Relaxed crystal structures

TlF (Cmcm), relaxed in PBE:
{"group": "Cmcm", "cell": {"a": 3.848, "b": 14.145, "c": 3.848}, "sites": [["Tl", "4c", 0, 0.1406, 0.25], ["F", "4c", 0, 0.3155, 0.25]]}

PbO (Cmcm), relaxed in PBE:
{"group": "Cmcm", "cell": {"a": 3.561, "b": 13.63, "c": 3.562}, "sites": [["Pb", "4c", 0, 0.1487, 0.25], ["O", "4c", 0, 0.3133, 0.25]]}

TlF (Cmcm), relaxed in PBE:
{"group": "Cmcm", "cell": {"a": 5.674, "b": 6.099, "c": 5.483}, "sites": [["Tl", "4c", 0, 0.2493, 0.25], ["F", "4c", 0, 0.6666, 0.25]]}

TlF (Cmcm), relaxed in PBE:
{"group": "Cmcm", "cell": {"a": 4.42, "b": 13.136, "c": 4.386}, "sites": [["Tl", "4c", 0, 0.353, 0.25], ["F", "4c", 0, 0.7508, 0.25]]}

RbF (P63/mmc), relaxed in PBE:
{"group": "P6_3/mmc", "cell": {"a": 4.809, "c": 5.7}, "sites": [["Rb", "2c", "1/3", "2/3", 0.25], ["F", "2d", "1/3", "2/3", 0.75]]}

YbO (Fm-3m), relaxed in PBE:
{"group": "Fm-3m", "cell": {"a": 4.818}, "sites": [["Yb", "4a", 0, 0, 0], ["O", "4b", 0.5, 0.5, 0.5]]}

TlCl (Cmcm), relaxed in PBE:
{"group": "Cmcm", "cell": {"a": 4.42, "b": 12.942, "c": 4.71}, "sites": [["Tl", "4c", 0, 0.123, 0.25], ["Cl", "4c", 0, 0.3548, 0.25]]}
